Relaxed structures: LiCu3TiTe4

Biaxial strain was applied to LiCu3TiTe4 in the (111) plane. Positive strain is tensile. Indices refer to the conventional cell of the ordered crystal (P-43m). The atoms and the rest of the lattice relaxed, so that the only stress is the imposed one.

LiCu3TiTe4 (P-43m), relaxed in rev-vdW-DF2 (VASP):
{"group": "P-43m", "cell": {"a": 6.075}, "sites": [["Cu", "3c", 0, 0.5, 0.5], ["Li", "1a", 0, 0, 0], ["Te", "4e", 0.2522, 0.2522, 0.2522], ["Ti", "1b", 0.5, 0.5, 0.5]]}

LiCu3TiTe4 (P-43m), relaxed in HSEsol+SOC (our DFT code):
{"group": "P-43m", "cell": {"a": 6.038}, "sites": [["Cu", "3c", 0, 0.5, 0.5], ["Li", "1a", 0, 0, 0], ["Te", "4e", 0.2542, 0.2542, 0.2542], ["Ti", "1b", 0.5, 0.5, 0.5]]}

LiCu3TiTe4 (P-43m), relaxed in WC (SIESTA):
{"group": "P-43m", "cell": {"a": 6.029}, "sites": [["Cu", "3c", 0, 0.5, 0.5], ["Li", "1a", 0, 0, 0], ["Te", "4e", 0.2511, 0.2511, 0.2511], ["Ti", "1b", 0.5, 0.5, 0.5]]}

LiCu3TiTe4 (P-43m), +1.5% biaxial strain in the (111) plane, relaxed in r2SCAN (our DFT code):
{"group": "R3m", "cell": {"a": 8.737, "c": 10.396}, "sites": [["Cu", "9b", 0.1676, 0.3352, 0.3333], ["Li", "3a", 0, 0, 0.0093], ["Te", "3a", 0, 0, 0.7484], ["Te", "9b", 0.1714, 0.3429, 0.0813], ["Ti", "3a", 0, 0, 0.4986]]}

LiCu3TiTe4 (P-43m), +1.5% biaxial strain in the (111) plane, relaxed in PBEsol (our DFT code):
{"group": "R3m", "cell": {"a": 8.624, "c": 10.231}, "sites": [["Cu", "9b", 0.1679, 0.3358, 0.3331], ["Li", "3a", 0, 0, 0.0116], ["Te", "3a", 0, 0, 0.7511], ["Te", "9b", 0.1705, 0.341, 0.0798], ["Ti", "3a", 0, 0, 0.4986]]}

LiCu3TiTe4 (P-43m), +1.5% biaxial strain in the (111) plane, relaxed in HSE06 (our DFT code):
{"group": "R3m", "cell": {"a": 8.789, "c": 10.459}, "sites": [["Cu", "9b", 0.1677, 0.3354, 0.3334], ["Li", "3a", 0, 0, 0.009], ["Te", "3a", 0, 0, 0.7463], ["Te", "9b", 0.1727, 0.3455, 0.082], ["Ti", "3a", 0, 0, 0.4985]]}

LiCu3TiTe4 (P-43m), +1.5% biaxial strain in the (111) plane, relaxed in HSEsol+SOC (our DFT code):
{"group": "R3m", "cell": {"a": 8.667, "c": 10.297}, "sites": [["Cu", "9b", 0.1678, 0.3356, 0.3334], ["Li", "3a", 0, 0, 0.0102], ["Te", "3a", 0, 0, 0.7482], ["Te", "9b", 0.1719, 0.3437, 0.081], ["Ti", "3a", 0, 0, 0.4985]]}

LiCu3TiTe4 (P-43m), +3% biaxial strain in the (111) plane, relaxed in r2SCAN (our DFT code):
{"group": "R3m", "cell": {"a": 8.866, "c": 10.255}, "sites": [["Cu", "9b", 0.1684, 0.3369, 0.3331], ["Li", "3a", 0, 0, 0.0193], ["Te", "3a", 0, 0, 0.7504], ["Te", "9b", 0.1736, 0.3472, 0.0779], ["Ti", "3a", 0, 0, 0.4972]]}

LiCu3TiTe4 (P-43m), +3% biaxial strain in the (111) plane, relaxed in PBEsol (our DFT code):
{"group": "R3m", "cell": {"a": 8.752, "c": 10.053}, "sites": [["Cu", "9b", 0.169, 0.338, 0.3327], ["Li", "3a", 0, 0, 0.0252], ["Te", "3a", 0, 0, 0.7543], ["Te", "9b", 0.1729, 0.3458, 0.0751], ["Ti", "3a", 0, 0, 0.4972]]}

LiCu3TiTe4 (P-43m), +3% biaxial strain in the (111) plane, relaxed in HSE06 (our DFT code):
{"group": "R3m", "cell": {"a": 8.919, "c": 10.319}, "sites": [["Cu", "9b", 0.1685, 0.337, 0.3334], ["Li", "3a", 0, 0, 0.0183], ["Te", "3a", 0, 0, 0.7482], ["Te", "9b", 0.1749, 0.3499, 0.0787], ["Ti", "3a", 0, 0, 0.4972]]}

LiCu3TiTe4 (P-43m), +3% biaxial strain in the (111) plane, relaxed in HSEsol+SOC (our DFT code):
{"group": "R3m", "cell": {"a": 8.795, "c": 10.139}, "sites": [["Cu", "9b", 0.1688, 0.3376, 0.3332], ["Li", "3a", 0, 0, 0.0216], ["Te", "3a", 0, 0, 0.7506], ["Te", "9b", 0.1742, 0.3483, 0.077], ["Ti", "3a", 0, 0, 0.497]]}

LiCu3TiTe4 (P-43m), +4.5% biaxial strain in the (111) plane, relaxed in r2SCAN (our DFT code):
{"group": "R3m", "cell": {"a": 8.995, "c": 10.122}, "sites": [["Cu", "9b", 0.1689, 0.3379, 0.3329], ["Li", "3a", 0, 0, 0.0291], ["Te", "3a", 0, 0, 0.7523], ["Te", "9b", 0.1756, 0.3512, 0.0747], ["Ti", "3a", 0, 0, 0.4959]]}

LiCu3TiTe4 (P-43m), +4.5% biaxial strain in the (111) plane, relaxed in PBEsol (our DFT code):
{"group": "R3m", "cell": {"a": 8.879, "c": 9.857}, "sites": [["Cu", "9b", 0.17, 0.3401, 0.3316], ["Li", "3a", 0, 0, 0.044], ["Te", "3a", 0, 0, 0.7576], ["Te", "9b", 0.1752, 0.3504, 0.0694], ["Ti", "3a", 0, 0, 0.4954]]}

LiCu3TiTe4 (P-43m), +4.5% biaxial strain in the (111) plane, relaxed in rev-vdW-DF2 (VASP):
{"group": "R3m", "cell": {"a": 8.978, "c": 10.008}, "sites": [["Cu", "9b", 0.1701, 0.3402, 0.3324], ["Li", "3a", 0, 0, 0.0384], ["Te", "3a", 0, 0, 0.7563], ["Te", "9b", 0.1751, 0.3501, 0.0709], ["Ti", "3a", 0, 0, 0.4955]]}

LiCu3TiTe4 (P-43m), +4.5% biaxial strain in the (111) plane, relaxed in HSE06 (our DFT code):
{"group": "R3m", "cell": {"a": 9.049, "c": 10.185}, "sites": [["Cu", "9b", 0.1692, 0.3383, 0.3333], ["Li", "3a", 0, 0, 0.0278], ["Te", "3a", 0, 0, 0.7501], ["Te", "9b", 0.177, 0.354, 0.0754], ["Ti", "3a", 0, 0, 0.4959]]}

LiCu3TiTe4 (P-43m), +4.5% biaxial strain in the (111) plane, relaxed in HSEsol+SOC (our DFT code):
{"group": "R3m", "cell": {"a": 8.923, "c": 9.983}, "sites": [["Cu", "9b", 0.1696, 0.3393, 0.3329], ["Li", "3a", 0, 0, 0.0341], ["Te", "3a", 0, 0, 0.7529], ["Te", "9b", 0.1763, 0.3527, 0.0729], ["Ti", "3a", 0, 0, 0.4955]]}

LiCu3TiTe4 (P-43m), +4.5% biaxial strain in the (111) plane, other dimensions held, relaxed in r2SCAN (our DFT code):
{"group": "R3m", "cell": {"a": 8.995, "c": 10.542}, "sites": [["Cu", "9b", 0.1676, 0.3353, 0.333], ["Li", "3a", 0, 0, 0.0128], ["Te", "3a", 0, 0, 0.7454], ["Te", "9b", 0.175, 0.35, 0.0815], ["Ti", "3a", 0, 0, 0.4981]]}

LiCu3TiTe4 (P-43m), +4.5% biaxial strain in the (111) plane, other dimensions held, relaxed in PBEsol (our DFT code):
{"group": "R3m", "cell": {"a": 8.879, "c": 10.406}, "sites": [["Cu", "9b", 0.1678, 0.3357, 0.3329], ["Li", "3a", 0, 0, 0.0143], ["Te", "3a", 0, 0, 0.7475], ["Te", "9b", 0.1741, 0.3481, 0.0804], ["Ti", "3a", 0, 0, 0.4982]]}

LiCu3TiTe4 (P-43m), +4.5% biaxial strain in the (111) plane, other dimensions held, relaxed in HSE06 (our DFT code):
{"group": "R3m", "cell": {"a": 9.049, "c": 10.605}, "sites": [["Cu", "9b", 0.1678, 0.3355, 0.3333], ["Li", "3a", 0, 0, 0.012], ["Te", "3a", 0, 0, 0.7432], ["Te", "9b", 0.1765, 0.353, 0.0823], ["Ti", "3a", 0, 0, 0.4982]]}

LiCu3TiTe4 (P-43m), +4.5% biaxial strain in the (111) plane, other dimensions held, relaxed in HSEsol+SOC (our DFT code):
{"group": "R3m", "cell": {"a": 8.923, "c": 10.458}, "sites": [["Cu", "9b", 0.1679, 0.3357, 0.3332], ["Li", "3a", 0, 0, 0.0133], ["Te", "3a", 0, 0, 0.7448], ["Te", "9b", 0.1756, 0.3512, 0.0814], ["Ti", "3a", 0, 0, 0.4981]]}

LiCu3TiTe4 (P-43m), +4.5% biaxial strain in the (111) plane, other dimensions held, relaxed in WC (SIESTA):
{"group": "R3m", "cell": {"a": 8.91, "c": 10.443}, "sites": [["Cu", "9b", 0.1689, 0.3377, 0.3315], ["Li", "3a", 0, 0, 0.0236], ["Te", "3a", 0, 0, 0.7492], ["Te", "9b", 0.1745, 0.349, 0.0779], ["Ti", "3a", 0, 0, 0.499]]}
